Crystal record: Ca8Zn3Ag (P422)

Ca8Zn3Ag was derived from Ca2Ag (I4/mcm; itself a constructed crystal) by replacing 75% of the Ag by Zn in an ordered pattern.

How was it computed?
We optimised the atoms and lattice with plane-wave r2SCAN, keeping the symmetry. For comparison we relaxed it with PBEsol and the machine-learned potential PET-OMat-S.

Computing times, on virtual CPUs of a shared Intel Xeon server
Method | k-points | One run
r2SCAN | 5×4×4 | 4.4 min on 2 CPUs
PBEsol | 5×4×4 | 3.9 min on 1 CPU
PET-OMat-S | n/a | under 1 s on 1 CPU
One run is the wall time to compute the 12-atom cell from scratch, at fixed geometry with those k-points, plus any analysis of its bands, orbitals and charges, which differs between methods.

The density of states is a broadened average over interpolated bands, and can be 20% or more from the value at the Fermi level itself.

Where are the atoms?
The crystal is tetragonal (P422). Its primitive cell in extended XYZ format, in Å:
12
Lattice="0 0 -6.6935 0 7.4559 0 7.4559 0 0" pbc="T T T"
Ca 1.316 5.047 -0.006
Ca 5.047 1.316 -3.341
Ca 2.409 6.14 -3.341
Ca 6.14 2.409 -0.006
Ca 2.409 1.316 -0.006
Ca 6.14 5.047 -3.341
Ca 1.316 2.409 -3.341
Ca 5.047 6.14 -0.006
Ag 0 0 -5.02
Zn 3.728 3.728 -1.673
Zn 0 0 -1.673
Zn 3.728 3.728 -5.02

What does the calculation predict?
Formation energy (eV/atom): r2SCAN gives −0.171, PBEsol gives −0.163, PET-OMat-S gives −0.190
Volume per atom (Å³): r2SCAN gives 31.01, PBEsol gives 29.72, PET-OMat-S gives 31.14
Bulk modulus (GPa): PET-OMat-S gives 26
Density of states within 0.4 eV of E_F (states/eV per atom): r2SCAN gives 0.78, PBEsol gives 0.87

It has no band gap in r2SCAN, and the states at the Fermi level are mainly Ca d, Ca p and Zn p.

What is known of its stability?
At 0 K, r2SCAN finds it unstable, with imaginary vibration at the zone centre (down to 38i cm⁻¹).